Relaxed structures: amorphous SiO2/HfO2 with an oxide layer of 75% Ho and 25% Sc

Each slab has the added oxide between SiO2 below and HfO2 above. Learned potentials melted, quenched and relaxed it. DFT then relaxed only its middle, for up to 12 steps.

A slab (Hf24Ho6O108Sc2Si24), relaxed in r2SCAN:
164
Lattice="10.5 0 0 0 10.5 0 0 0 29" pbc="T T F"
O 1.267 0.123 5.313
O 0.49 7.967 5.417
O 6.557 0.323 5.507
O 2.345 2.781 5.485
O 3.813 0.568 5.625
O 9.202 10.196 5.553
O 9.549 5.747 5.805
Si 2.338 1.19 5.942
O 5.148 8.707 5.914
Si 0.176 9.542 5.885
O 1.743 5.409 5.97
O 7.135 4.186 6.131
O 4.388 4.452 6.198
Si 0.481 6.482 6.203
O 7.004 6.656 6.226
Si 5.132 10.328 6.17
Si 2.765 4.144 6.34
Si 7.849 10.387 6.438
Si 8.097 5.47 6.506
Si 6.256 7.944 6.845
Si 5.749 4.013 7.021
O 7.51 8.94 7.109
O 1.971 1.234 7.526
O 0.181 9.492 7.499
O 5.652 2.505 7.575
O 7.8 0.941 7.699
O 5.297 0.058 7.796
O 0.517 6.892 7.777
O 2.685 3.723 7.91
O 8.501 5.274 8.082
O 5.387 7.601 8.176
Si 6.307 1.23 8.347
O 5.978 4.854 8.412
Si 0.326 8.301 8.567
Si 2.272 2.344 8.655
O 9.397 7.715 9.263
Si 8.877 6.171 9.387
O 1.044 2.938 9.591
O 3.209 1.413 9.736
Si 4.943 8.043 9.654
O 3.788 9.179 9.705
O 1.147 8.868 9.774
O 6.42 1.362 9.918
Si 5.992 5.529 9.855
O 9.98 5.229 10.127
O 7.438 6.237 10.155
O 4.72 6.519 10.22
Si 3.477 0.031 10.606
Si 0.481 4.058 10.637
O 6.105 8.613 10.629
O 5.872 4.361 10.926
O 1.716 4.89 11.324
Si 1.092 9.02 11.407
O 2.227 10.181 11.57
O 4.755 0.016 11.736
O 10.089 3.276 11.749
O 1.635 7.557 11.869
Ho 6.646 1.447 12.054
Si 5.709 9.15 12.101
O 10.215 9.346 12.117
Si 1.605 6.071 12.44
Si 5.839 4.178 12.508
O 4.809 2.972 12.633
O 7.031 9.711 12.796
O 8.772 1.255 12.899
O 4.796 8.06 12.913
Si 10.088 2.246 12.995
O 7.317 3.701 12.976
O 0.999 1.616 13.342
O 5.479 5.495 13.433
O 0.386 5.717 13.443
O 2.938 6.056 13.442
Si 4.405 6.729 13.745
Sc 9.037 9.732 13.661
Ho 8.837 5.068 14.128
O 6.111 1.395 14.282
O 9.735 3.002 14.425
Ho 4.147 2.251 14.549
O 9.678 8.127 14.894
Sc 7.777 2.009 14.954
O 2.158 3.37 15.042
O 0.728 10.182 14.951
O 7.515 6.51 15.081
O 4.551 6.873 15.348
Hf 1.112 1.701 15.411
Ho 1.47 5.393 15.4
O 8.633 0.285 15.502
Si 0.518 8.764 15.635
O 3.012 0.767 15.677
O 7.6 3.92 15.669
O 1.627 7.594 15.772
Hf 6.08 5.339 15.883
O 4.771 3.718 15.966
O 9.914 5.22 16.261
Ho 8.805 7.287 16.83
O 10.226 2.026 17.071
O 10.259 9.129 17.116
O 7.675 2.059 17.417
Hf 8.819 0.256 17.502
O 2.247 2.276 17.514
Hf 8.828 3.855 17.479
O 2.344 5.409 17.451
O 4.922 5.626 17.541
O 7.485 5.565 17.528
Ho 3.606 7.513 17.479
O 7.652 9.064 17.491
Hf 3.414 0.405 17.627
O 2.229 9.248 17.639
O 4.86 9.523 17.779
Hf 3.791 3.803 17.86
O 4.788 1.853 18.035
O 10.353 7.124 18.665
O 10.379 3.964 18.842
Hf 0.931 2.103 18.991
Hf 0.85 8.95 18.986
Hf 6.377 8.975 19.034
O 10.268 0.308 19.058
Hf 6.436 2.248 19.071
Hf 1.118 5.612 19.067
Hf 6.229 5.753 19.13
O 5.078 7.413 19.191
O 5.19 3.929 19.324
O 7.35 0.377 19.433
O 7.747 3.827 19.402
O 2.389 0.533 19.488
O 2.394 3.848 19.542
O 2.284 7.351 19.486
O 7.591 7.351 19.551
O 6.436 5.623 21.147
O 1.193 2.123 21.156
O 6.439 2.129 21.162
O 1.184 5.627 21.16
O 1.186 9.117 21.162
O 6.439 9.118 21.155
O 8.966 2.125 21.35
O 3.71 5.623 21.348
O 3.714 9.121 21.35
O 3.717 2.121 21.355
O 8.964 5.625 21.359
O 8.965 9.126 21.363
Hf 2.602 0.371 21.641
Hf 7.853 0.375 21.645
Hf 2.6 3.872 21.639
Hf 7.849 3.875 21.64
Hf 2.596 7.372 21.644
Hf 7.852 7.374 21.64
Hf 5.185 2.122 22.744
Hf 10.436 2.125 22.739
Hf 5.187 5.622 22.732
Hf 10.435 5.624 22.747
Hf 5.185 9.119 22.737
Hf 10.437 9.123 22.749
O 1.23 0.374 23.112
O 6.478 0.372 23.113
O 1.229 3.876 23.112
O 6.479 3.879 23.112
O 1.229 7.375 23.122
O 6.478 7.369 23.108
O 4.039 0.37 23.168
O 9.29 0.381 23.174
O 4.038 3.874 23.165
O 9.288 3.873 23.169
O 4.038 7.372 23.164
O 9.287 7.375 23.174

A slab (Hf24Ho6O108Sc2Si24), relaxed in r2SCAN:
164
Lattice="10.5 0 0 0 10.5 0 0 0 29" pbc="T T F"
O 7.506 3.908 5.257
O 5.923 6.235 5.447
O 10.264 2.8 5.535
Si 8.931 3.667 6.044
Si 6.281 4.722 6.019
O 4.933 3.802 6.091
O 3.517 6.931 6.076
O 5.306 8.948 6.089
O 1.143 0.468 6.165
O 2.437 2.69 6.171
Si 5.055 7.336 6.313
O 4.754 1.205 6.383
O 9.44 5.187 6.354
Si 0.943 2.064 6.45
O 1.452 8.335 6.571
Si 3.985 2.627 6.72
O 1.377 5.684 6.896
Si 4.836 10.209 7.048
Si 2.263 7.018 7.079
Si 1.723 9.815 7.15
O 8.547 2.899 7.426
O 6.855 5.044 7.508
O 3.308 9.922 7.475
Si 10.419 5.594 7.575
O 5.298 7.05 7.9
O 0.447 2.175 8.02
O 3.798 2.827 8.324
O 10.167 6.987 8.351
O 5.816 10.239 8.353
Si 6.586 6.3 8.492
Si 9.658 3 8.605
O 7.691 7.498 8.557
O 1.031 9.946 8.572
O 2.628 7.058 8.66
O 10.247 4.505 8.757
Si 9.072 7.385 9.475
Si 4.747 3.34 9.608
O 5.522 4.781 9.558
Si 6.137 0.412 9.828
O 5.657 1.966 9.826
O 8.927 2.765 9.998
Si 0.623 9.525 10.03
O 9.691 8.765 10.064
Si 2.77 7.413 10.231
O 7.664 0.615 10.458
O 8.618 6.378 10.605
O 1.934 8.772 10.622
O 4.333 7.508 10.661
O 0.433 0.428 10.785
O 3.676 3.221 10.886
O 5.572 9.807 10.86
O 1.972 6.327 11.132
Si 8.2 1.967 11.183
Si 5.213 8.443 11.68
Si 0.33 1.11 12.21
Si 3.118 2.533 12.214
O 7.08 2.65 12.163
O 9.426 1.946 12.3
O 1.479 2.292 12.31
O 0.081 5.255 12.531
Si 1.06 6.511 12.463
O 6.431 7.737 12.484
O 3.902 1.156 12.61
Ho 8.464 6.576 12.725
O 10.482 7.742 12.682
O 4.097 8.978 12.749
O 0.268 0.178 13.46
O 3.235 3.581 13.47
Si 4.068 10.345 13.595
Si 7.236 3.24 13.688
O 8.319 4.433 13.697
O 2.04 6.742 13.755
Ho 10.422 3.776 13.972
O 5.786 3.803 14.142
Ho 1.063 8.902 14.294
O 2.778 10.209 14.537
O 5.411 10.289 14.528
Si 4.3 3.504 14.693
O 7.662 2.122 14.833
O 8.25 7.214 14.858
Ho 6.176 8.156 15.246
O 4.237 2.006 15.335
O 4.178 7.368 15.498
O 0.311 2.326 15.558
O 0.451 5.139 15.581
Hf 2.596 6.336 15.683
O 3.804 4.543 15.8
O 7.657 10.253 15.943
Hf 9.276 1.028 16.046
Hf 6.069 1.111 15.999
Ho 2.124 1.216 15.973
O 0.288 10.185 15.968
Sc 9.653 6.699 16.143
O 1.123 7.726 16.25
O 8.942 2.616 17.446
O 5.916 2.724 17.373
O 6.333 7.859 17.367
O 2.422 2.751 17.565
O 9.077 5.372 17.637
O 5.804 0.117 17.66
Ho 0.525 4.009 17.725
O 2.412 5.503 17.659
O 9.296 8.046 17.658
O 2.172 0.05 17.76
O 9.33 0.135 17.9
O 5.806 5.205 17.872
Hf 4.06 4.061 17.998
Hf 0.502 9.348 17.958
Sc 7.567 9.269 18.095
Hf 7.469 3.999 18.156
Hf 5.831 6.832 19.137
O 4.031 7.698 19.155
O 0.753 7.776 19.208
Hf 2.356 1.345 19.315
Hf 5.7 1.257 19.346
O 0.489 2.454 19.291
Hf 9.298 6.662 19.323
Hf 9.238 1.481 19.407
O 4.125 2.576 19.364
Hf 2.417 6.631 19.385
O 7.459 2.604 19.575
O 7.58 7.824 19.593
O 3.938 5.155 19.737
O 0.46 5.269 19.675
O 7.631 5.275 19.743
O 4.029 0.139 19.842
O 7.496 0.058 19.762
O 0.522 10.451 19.77
O 2.279 1.163 21.428
O 5.78 1.167 21.428
O 9.28 1.162 21.43
O 2.278 6.41 21.413
O 5.776 6.415 21.412
O 9.282 6.411 21.416
O 2.279 3.881 21.613
O 5.781 3.886 21.615
O 9.283 3.881 21.611
O 2.278 9.136 21.62
O 5.781 9.139 21.623
O 9.279 9.135 21.619
Hf 0.531 4.998 21.894
Hf 4.029 4.997 21.894
Hf 7.533 4.997 21.892
Hf 0.529 10.25 21.911
Hf 4.029 10.25 21.911
Hf 7.531 10.251 21.913
Hf 2.28 2.413 23.011
Hf 5.781 2.415 23.01
Hf 9.282 2.415 23.01
Hf 2.278 7.656 23.002
Hf 5.779 7.657 23.002
Hf 9.279 7.659 23.003
O 0.533 1.116 23.387
O 4.031 1.115 23.386
O 7.531 1.118 23.387
O 0.53 3.56 23.429
O 4.029 3.558 23.427
O 7.533 3.56 23.425
O 0.532 6.361 23.371
O 4.028 6.36 23.37
O 7.528 6.363 23.366
O 0.527 8.803 23.433
O 4.027 8.801 23.431
O 7.53 8.803 23.435

A slab (Hf24Ho6O108Sc2Si24), relaxed in r2SCAN:
164
Lattice="10.5 0 0 0 10.5 0 0 0 29" pbc="T T F"
O 0.204 5.249 5.297
O 2.096 7.242 5.43
O 9.776 2.42 5.552
O 7.37 8.236 5.635
O 7.091 1.838 5.697
O 10 7.893 5.652
O 4.869 7.239 5.766
O 8.949 10.359 5.761
Si 0.604 6.722 5.918
Si 10.411 3.842 6.134
Si 8.625 1.405 6.184
Si 8.78 8.806 6.234
O 4.255 3.054 6.302
Si 3.409 7.758 6.275
O 3.461 9.398 6.299
Si 6.324 7.329 6.488
Si 5.748 2.313 6.585
O 1.421 3.504 6.717
O 7.015 5.874 6.677
O 9.135 4.276 7.046
O 5.224 0.851 7.106
Si 2.862 2.906 7.223
Si 3.783 0.12 7.33
O 2.651 1.291 7.293
O 6.499 3.457 7.457
Si 7.624 4.631 7.501
O 0.657 6.54 7.535
O 8.755 1.414 7.827
O 3.221 7.095 7.753
O 8.639 8.682 7.882
O 6.136 8.044 7.951
Si 1.826 6.92 8.576
O 3.176 3.6 8.682
Si 7.291 8.768 8.841
O 3.758 9.966 8.791
O 7.843 4.937 9.065
O 7.026 10.352 9.089
Si 8.18 0.973 9.248
O 1.628 8.353 9.313
O 2.031 5.781 9.686
O 7.641 2.308 9.945
Si 2.611 9.547 9.875
Si 2.653 4.331 10.022
O 9.387 0.314 10.072
O 1.545 0.263 10.213
Si 7.831 3.875 10.32
O 7.319 8.114 10.328
O 1.392 3.485 10.6
Si 0.16 0.303 11.037
O 9.277 3.944 11.108
O 3.86 4.42 11.085
O 6.538 4.166 11.198
O 3.463 9.221 11.161
O 5.396 6.532 11.282
Si 0.174 3.303 11.622
Si 6.598 7.539 11.672
Si 5.247 4.972 11.766
O 0.05 1.685 11.954
O 0.018 9.598 12.078
O 7.727 6.581 12.418
O 6.069 8.64 12.768
O 0.578 3.794 13.108
O 10.421 6.736 13.053
Ho 3.936 9.699 13.077
O 5.29 4.816 13.34
O 2.189 8.393 13.445
Si 8.865 6.597 13.55
Hf 0.198 8.712 13.785
O 2.505 0.984 13.879
Sc 0.869 5.301 14.371
O 8.685 8.02 14.358
O 5.012 0.739 14.475
Ho 0.501 1.903 14.481
O 9.042 5.345 14.549
O 2.873 5.849 14.49
Si 2.742 7.46 14.682
O 4.162 8.194 14.923
O 10.277 10.315 14.852
Ho 6.463 8.435 14.977
Si 3.57 1.335 15.093
O 8.778 1.965 15.231
Sc 6.641 1.638 15.4
O 3.699 2.893 15.443
Ho 4.778 4.793 15.369
O 1.252 7.42 15.473
O 0.675 3.816 15.766
O 6.671 3.549 15.945
O 7.205 10.257 15.987
O 6.295 6.685 16.11
Ho 8.817 4.042 16.157
O 3.027 0.382 16.302
Hf 9.287 0.169 16.609
O 0.371 1.499 16.962
O 5.701 1.527 17.303
O 0.211 9.336 17.328
O 5.127 4.855 17.613
O 10.243 5.26 17.689
O 2.413 5.433 17.714
Ho 0.946 7.253 17.72
Hf 1.76 0.094 17.79
Hf 1.225 3.628 17.821
O 8.192 1.6 17.89
O 7.705 5.031 17.927
O 2.687 8.682 17.916
O 8.223 9.178 17.886
Hf 6.324 3.328 18.117
Hf 6.123 6.526 18.1
Hf 6.477 10.324 18.118
O 5.503 8.515 18.155
O 2.443 2.031 18.327
O 10.2 3.361 19.212
Si 2.943 5.606 19.29
O 9.918 7.173 19.344
O 4.796 0.03 19.352
Hf 9.05 5.321 19.39
O 4.344 6.528 19.351
O 10.07 0.11 19.505
O 4.957 3.158 19.486
Hf 3.818 8.673 19.466
Hf 3.798 1.695 19.729
Hf 9.052 1.801 19.694
O 2.333 4.108 19.738
Hf 9.041 8.918 19.657
O 2.035 6.904 19.842
O 7.418 6.901 19.785
O 7.457 0.022 19.935
O 7.626 3.43 19.884
O 2.361 10.399 19.867
O 0.389 1.762 21.492
O 5.638 1.76 21.493
O 0.388 5.26 21.489
O 5.638 5.261 21.494
O 0.387 8.766 21.491
O 5.638 8.76 21.491
O 2.917 1.765 21.686
O 8.167 1.758 21.691
O 2.916 5.264 21.688
O 8.165 5.257 21.688
O 2.916 8.766 21.683
O 8.166 8.762 21.689
Hf 1.799 0.015 21.972
Hf 7.051 0.01 21.977
Hf 1.802 3.514 21.974
Hf 7.051 3.508 21.978
Hf 1.802 7.015 21.971
Hf 7.052 7.009 21.976
Hf 4.385 1.762 23.078
Hf 9.639 1.759 23.079
Hf 4.388 5.263 23.079
Hf 9.639 5.259 23.075
Hf 4.386 8.763 23.075
Hf 9.638 8.762 23.077
O 0.43 0.015 23.447
O 5.676 0.01 23.445
O 0.433 3.513 23.448
O 0.434 7.014 23.445
O 3.235 0.014 23.502
O 8.487 0.011 23.51
O 3.24 3.514 23.503
O 5.682 3.51 23.451
O 8.492 3.511 23.505
O 3.242 7.015 23.498
O 5.684 7.014 23.451
O 8.494 7.009 23.5

A slab (Hf24Ho6O108Sc2Si24), relaxed in r2SCAN:
164
Lattice="10.5 0 0 0 10.5 0 0 0 29" pbc="T T F"
O 7.592 0.254 5.233
O 5.003 0.852 5.223
O 8.409 8.034 5.238
O 2.281 0.068 5.509
O 10.147 10.115 5.459
O 7.334 5.437 5.61
O 4.732 4.597 5.673
O 6.743 2.852 5.778
Si 8.635 9.6 5.76
Si 6.46 1.243 5.893
O 2.041 4.934 5.946
Si 3.574 0.929 6.021
O 3.147 2.494 5.976
O 9.927 5.965 6.043
Si 8.407 6.592 6.068
Si 6.264 4.363 6.228
Si 3.355 4.049 6.361
Si 0.918 10.482 6.407
Si 0.693 5.272 6.814
O 0.814 1.424 7.13
O 8.428 9.501 7.369
O 3.861 0.274 7.497
O 6.341 0.931 7.485
O 0.218 3.897 7.479
O 7.872 6.981 7.56
O 0.94 9.397 7.611
O 5.873 8.886 7.676
O 6.105 4.55 7.86
O 3.555 4.084 7.987
O 1.153 6.205 8.042
Si 7.405 8.448 8.065
Si 5.293 10.36 8.138
Si 0.314 2.493 8.22
O 9.287 2.164 8.613
Si 4.897 4.13 8.9
O 9.832 7.833 9.033
Si 0.416 9.059 9.089
O 1.339 2.514 9.5
Si 0.531 6.742 9.458
O 7.343 8.486 9.671
O 5.015 10.409 9.736
O 10.371 10.46 9.698
O 5.218 2.805 9.762
Si 9.294 1.163 9.934
O 1.481 8.085 9.899
O 4.758 5.337 9.991
O 7.871 0.506 10.273
O 0.125 5.578 10.443
Si 7.725 9.461 10.866
Si 1.166 2.225 11.089
O 7.547 3.203 11.087
O 10.012 2.03 11.181
Si 6.023 2.836 11.186
Si 5.053 10.444 11.326
O 1.951 0.942 11.611
Si 4.718 5.442 11.595
Ho 9.271 4.408 11.67
O 8.937 9.13 11.771
O 6.358 9.578 11.829
O 5.537 1.421 11.914
O 1.537 3.479 12.035
O 5.625 6.672 12.136
O 5.296 3.975 12.163
O 3.221 5.547 12.171
O 8.33 6.218 12.222
O 3.826 9.87 12.193
Si 2.355 10.395 12.804
Si 7.018 6.546 13.037
Si 2.353 4.504 13.066
O 1.238 9.319 13.178
Ho 9.721 8.623 13.667
Ho 6.95 0.267 13.822
O 9.449 3.834 13.768
O 1.156 5.337 13.777
O 7.239 7.873 13.979
O 3.332 3.73 14.106
O 6.585 5.376 14.095
O 2.649 0.583 14.237
O 8.939 0.085 14.332
O 7.065 2.305 14.359
Hf 5.561 3.53 14.632
Si 10.451 4.72 14.72
Ho 5.142 8.273 14.995
Ho 9.316 2.023 15.342
O 3.123 8.17 15.275
O 9.612 5.93 15.403
O 5.79 10.215 15.496
O 0.208 8.354 15.559
O 0.545 3.529 15.651
Hf 1.888 9.553 15.712
Ho 2.437 2.225 15.769
O 4.691 2.402 16.019
Sc 7.408 5.925 15.968
O 0.513 0.812 16.161
O 6.207 4.369 16.311
O 5.953 7.16 16.535
O 3.052 0.3 16.934
Hf 10.198 7.393 17.245
Sc 5.111 0.484 17.345
O 8.876 1.764 17.503
O 8.484 6.299 17.59
O 2.894 3.002 17.689
Hf 4.802 3.848 17.842
O 3.645 5.63 17.784
O 1.22 9.046 17.756
O 9.075 9.087 17.77
Hf 10.258 0.223 17.974
O 4.436 9.035 17.978
O 0.939 6.352 18.253
Hf 4.965 7.102 18.329
O 5.939 2.365 18.484
O 6.713 0.046 18.623
O 6.022 5.268 18.751
Hf 2.794 9.485 19.097
O 1.22 0.635 19.236
Hf 7.744 2.007 19.198
Hf 2.288 5.478 19.349
Hf 7.821 5.779 19.415
Hf 7.81 9.106 19.401
Hf 2.306 2.332 19.461
O 6.51 7.598 19.509
O 1.146 3.883 19.675
O 8.5 3.879 19.676
O 9.025 0.411 19.799
O 3.766 0.589 19.775
O 3.817 3.907 19.832
O 3.417 7.458 19.75
O 9.076 7.425 19.887
O 2.564 2.205 21.468
O 7.813 2.209 21.479
O 2.561 5.71 21.472
O 7.809 5.711 21.485
O 2.56 9.201 21.468
O 7.807 9.204 21.48
O 5.093 2.205 21.669
O 10.34 2.207 21.673
O 5.091 5.705 21.666
O 10.337 5.707 21.672
O 5.089 9.202 21.674
O 10.336 9.202 21.677
Hf 3.979 0.453 21.951
Hf 9.228 0.454 21.962
Hf 3.977 3.954 21.95
Hf 9.225 3.955 21.965
Hf 3.974 7.453 21.953
Hf 9.221 7.455 21.967
Hf 1.317 2.203 23.056
Hf 6.562 2.203 23.062
Hf 1.312 5.703 23.058
Hf 6.557 5.704 23.066
Hf 1.316 9.201 23.058
Hf 6.561 9.202 23.066
O 2.61 0.451 23.422
O 7.857 0.456 23.433
O 2.611 3.95 23.425
O 7.857 3.951 23.44
O 2.611 7.456 23.432
O 7.857 7.458 23.445
O 0.17 0.454 23.485
O 5.415 0.455 23.485
O 0.17 3.957 23.487
O 5.414 3.957 23.482
O 0.168 7.451 23.489
O 5.414 7.451 23.485

A slab (Hf24Ho6O108Sc2Si24), relaxed in r2SCAN:
164
Lattice="10.5 0 0 0 10.5 0 0 0 29" pbc="T T F"
O 1.678 7.81 5.151
O 2.26 10.498 5.384
O 1.025 2.388 5.594
O 1.518 5.007 5.649
O 9.948 6.637 5.617
O 4.038 8.484 5.803
O 7.526 5.428 5.922
Si 1.042 6.544 5.933
Si 2.509 8.99 5.909
O 3.497 2.172 6.249
Si 2.102 1.363 6.259
O 5.747 3.474 6.324
O 9.637 4.157 6.342
O 5.216 6.1 6.284
O 5.687 0.768 6.409
Si 0.705 3.779 6.369
Si 9.001 5.64 6.471
Si 6.244 4.941 6.77
Si 4.938 7.596 6.812
Si 4.978 2.168 6.864
O 6.199 8.6 7.084
O 1.365 6.654 7.532
O 2.074 9.091 7.462
Si 6.011 10.142 7.55
O 1.629 1.094 7.808
O 0.963 3.523 7.971
O 8.922 6.267 7.963
O 7.383 0.137 8.218
O 4.189 7.248 8.18
O 9.574 1.588 8.267
O 6.573 4.87 8.377
O 4.911 2.234 8.507
Si 1.471 7.997 8.457
Si 0.591 2.062 8.611
O 4.709 10.22 8.576
O 10.448 8.305 8.884
Si 8.236 1.189 9.086
Si 9.673 6.813 9.308
O 7.417 2.549 9.377
Si 4.6 1.047 9.55
Si 3.938 7.421 9.745
Si 6.619 3.94 9.751
O 2.368 7.888 9.8
O 0.079 5.546 10.02
O 0.513 2.641 10.143
O 3.12 1.167 10.204
O 8.757 0.418 10.443
O 4.091 6.017 10.437
O 5.156 3.741 10.516
O 8.629 7.376 10.45
O 5.024 8.306 10.466
O 5.662 0.946 10.733
Si 0.81 4.18 10.712
O 2.419 4.194 10.835
O 7.553 4.619 10.871
O 0.954 0.055 11.003
Si 3.956 4.633 11.184
Si 9.921 0.155 11.541
Si 2.403 0.569 11.519
Ho 5.485 9.702 11.798
Si 8.724 7.874 11.984
O 0.201 3.992 12.239
O 9.686 9.161 12.171
O 3.361 10.008 12.302
O 9.838 1.359 12.628
Ho 8.49 4.229 12.633
O 7.29 8.519 12.641
O 2.224 1.634 12.764
O 4.146 4.842 12.776
O 9.111 6.602 12.907
Hf 0.648 2.462 13.735
O 7.182 5.115 14.13
O 5.438 9.602 14.078
O 7.872 2.52 14.211
Si 6.948 9.072 14.237
Ho 5.167 5.915 14.255
Ho 3.427 0.274 14.48
O 7.979 10.272 14.56
O 10.241 3.988 14.836
Si 8.585 1.229 14.929
Sc 8.627 6.465 14.861
O 10.209 1.126 15.085
O 7.131 7.76 15.131
O 2.021 2.031 15.311
O 1.939 9.641 15.535
O 5.167 4.239 15.633
O 0.054 6.485 15.85
O 4.532 1.48 15.912
O 1.975 4.736 15.894
O 4.101 6.907 15.933
Hf 7.056 3.581 15.984
Si 0.373 4.862 16.065
Hf 3.415 3.272 16.294
O 8.357 5.125 16.272
Ho 2.074 7.584 16.268
O 8.199 1.67 16.455
Sc 1.068 0.646 16.664
O 6.212 2.487 17.554
O 10.35 4.492 17.623
O 10.136 9.812 17.586
O 3.606 9.904 17.668
O 3.635 4.597 17.844
Ho 5.146 6.127 17.779
Hf 4.93 0.91 17.94
O 3.014 2.12 17.953
O 6.811 4.72 17.966
O 6.748 10.27 17.979
Hf 8.662 0.654 18.185
O 0.076 1.74 18.199
Hf 8.593 5.836 18.194
O 7.218 7.314 18.198
O 1.823 7.862 18.376
O 9.846 7.004 19.101
O 4.852 7.62 19.244
Hf 0.035 8.763 19.299
Hf 3.289 8.916 19.337
Hf 6.634 3.32 19.425
Hf 10.27 3.332 19.35
Hf 6.613 8.794 19.389
O 8.38 2.146 19.461
Hf 3.425 3.476 19.462
O 4.99 2.108 19.66
O 8.612 4.632 19.837
O 8.602 9.724 19.793
O 1.533 4.141 19.89
O 5.026 10.045 19.904
O 5.083 4.692 19.952
O 1.591 9.932 19.961
O 3.311 8.695 21.548
O 6.809 8.698 21.549
O 10.312 8.701 21.547
O 3.309 3.445 21.559
O 6.812 3.446 21.561
O 10.312 3.447 21.563
O 3.31 0.722 21.743
O 6.811 0.722 21.747
O 10.311 0.726 21.744
O 10.312 5.972 21.743
O 3.311 5.969 21.754
O 6.812 5.97 21.753
Hf 1.56 4.855 22.043
Hf 5.061 4.856 22.044
Hf 8.562 4.855 22.045
Hf 1.56 10.107 22.03
Hf 5.059 10.106 22.029
Hf 8.561 10.109 22.029
Hf 3.311 2.188 23.139
Hf 6.811 2.188 23.141
Hf 10.311 2.188 23.143
Hf 3.311 7.444 23.136
Hf 6.812 7.444 23.135
Hf 10.312 7.443 23.13
O 1.562 3.481 23.515
O 5.06 3.481 23.514
O 8.56 3.481 23.517
O 1.56 8.734 23.501
O 5.059 8.735 23.502
O 8.557 8.734 23.498
O 1.561 1.038 23.561
O 5.059 1.039 23.559
O 8.561 1.039 23.563
O 1.556 6.294 23.565
O 5.061 6.294 23.568
O 8.565 6.295 23.565

A slab (Hf24Ho6O108Sc2Si24), relaxed in r2SCAN:
164
Lattice="10.5 0 0 0 10.5 0 0 0 29" pbc="T T F"
O 0.426 2.668 5.217
O 3.056 2.138 5.339
O 5.72 2.302 5.282
O 8.345 2.953 5.369
O 6.562 4.777 5.847
Si 6.883 3.196 5.977
Si 4.426 1.811 6.13
Si 9.728 3.36 6.077
Si 1.737 2.535 6.172
O 10.031 4.957 6.202
O 4.343 6.039 6.171
O 3.531 8.483 6.25
O 1.696 6.511 6.35
O 4.562 0.267 6.506
Si 3.181 6.99 6.752
O 1.871 3.975 6.941
Si 5.746 5.693 6.896
Si 0.891 5.282 7.042
O 1.403 1.349 7.248
O 6.633 6.939 7.384
Si 4.098 9.515 7.373
O 4.299 2.592 7.553
O 6.863 2.815 7.571
O 9.836 2.84 7.631
O 9.449 0.381 8.106
Si 0.095 1.511 8.204
O 5.412 4.876 8.257
O 5.341 8.984 8.262
Si 5.512 3.273 8.372
O 3.284 7.019 8.386
O 7.892 8.933 8.434
O 2.936 9.624 8.524
O 0.522 5.616 8.581
Si 6.588 8.017 8.588
Si 8.396 10.261 9.191
Si 2.703 8.234 9.319
O 6.999 0.598 9.484
O 1.117 8.016 9.628
O 0.528 1.727 9.746
O 5.763 2.808 9.906
Si 0.427 6.551 9.868
O 6.735 7.38 10.112
O 9.445 6.974 10.38
Si 5.936 1.29 10.534
O 9.212 9.906 10.507
O 4.263 1.013 10.644
O 3.513 8.258 10.681
O 1.266 5.798 10.989
Si 7.975 6.95 11.114
Si 0.668 1.836 11.339
O 1.093 3.321 11.732
O 1.847 0.767 11.819
O 7.78 5.496 11.758
O 6.355 0.718 11.971
Si 3.503 0.887 12.055
Ho 10.182 9.066 12.119
O 9.87 1.312 12.172
Si 1.104 4.842 12.293
O 8.102 8.084 12.304
Si 3.35 8.281 12.292
O 1.8 8.127 12.737
Ho 6.157 9.176 12.706
O 3.775 9.88 12.683
O 10.162 5.272 12.934
O 4.649 7.582 12.877
O 8.419 3.32 13.059
Si 8.56 4.926 13.104
O 2.241 5.168 13.338
O 3.631 1.729 13.43
Si 9.231 2.006 13.562
O 0.087 9.903 14.124
O 8.225 1.022 14.332
O 0.086 2.396 14.372
O 8.028 5.664 14.399
Ho 2.11 0.083 14.498
Ho 1.889 6.701 14.755
O 6.431 9.006 14.801
O 3.123 8.662 15.108
O 10.433 7.56 15.17
Ho 4.293 2.392 15.472
O 6.149 3.441 15.567
Ho 7.737 7.352 15.572
Si 10.351 9.132 15.581
Sc 7.335 0.139 15.828
O 5.161 0.444 15.929
O 2.182 1.743 15.918
O 1.618 4.956 16.128
O 8.851 9.312 16.133
Hf 0.491 3.181 16.172
O 8.931 3.42 16.161
O 5.624 6.857 16.171
Hf 4.745 8.685 16.173
Si 7.385 3.26 16.547
O 1.023 9.792 16.52
O 7.109 1.798 17.367
O 6.593 9.452 17.549
O 3.543 7.096 17.615
O 0.34 1.788 17.673
O 7.603 6.927 17.746
O 3.847 1.825 17.813
O 7.196 4.358 17.814
O 3.828 4.534 17.823
O 3.804 9.721 17.79
Hf 2.038 0.684 17.939
O 0.212 6.91 17.931
Hf 5.407 5.866 17.977
O 0.175 4.33 18.059
Hf 5.439 0.547 18.217
Hf 1.947 5.722 18.176
Hf 9.108 5.791 18.438
O 5.449 7.299 19.34
Hf 7.351 8.461 19.341
Hf 3.791 3.217 19.406
Hf 3.595 8.353 19.377
Hf 0.127 2.867 19.474
Hf 7.294 3.032 19.512
Sc 0.171 8.338 19.499
O 8.897 1.941 19.616
O 2.022 1.965 19.551
O 5.564 1.994 19.646
O 1.889 9.777 19.564
O 2.019 7.178 19.679
O 8.94 9.623 19.738
O 2.089 4.511 19.823
O 5.489 4.564 19.823
O 8.916 4.447 19.916
O 8.953 7.12 19.856
O 5.504 9.804 19.858
O 0.223 3.373 21.513
O 3.725 3.373 21.51
O 7.233 3.371 21.513
O 0.222 8.624 21.502
O 3.724 8.625 21.503
O 7.228 8.62 21.505
O 7.226 0.648 21.694
O 0.222 0.651 21.697
O 3.727 0.651 21.699
O 0.221 5.898 21.705
O 3.722 5.897 21.706
O 7.225 5.897 21.706
Hf 1.97 4.784 21.996
Hf 5.473 4.785 21.997
Hf 8.973 4.78 22
Hf 1.972 10.037 21.983
Hf 5.475 10.034 21.987
Hf 8.974 10.031 21.983
Hf 0.223 2.116 23.093
Hf 3.725 2.12 23.092
Hf 7.226 2.113 23.092
Hf 0.221 7.372 23.089
Hf 3.721 7.373 23.089
Hf 7.224 7.37 23.092
O 1.973 0.969 23.512
O 5.478 0.969 23.515
O 8.972 0.964 23.513
O 1.975 3.41 23.467
O 5.473 3.411 23.467
O 8.974 3.408 23.475
O 1.97 6.223 23.52
O 5.473 6.225 23.519
O 8.971 6.221 23.522
O 1.97 8.664 23.455
O 5.469 8.665 23.461
O 8.973 8.663 23.461
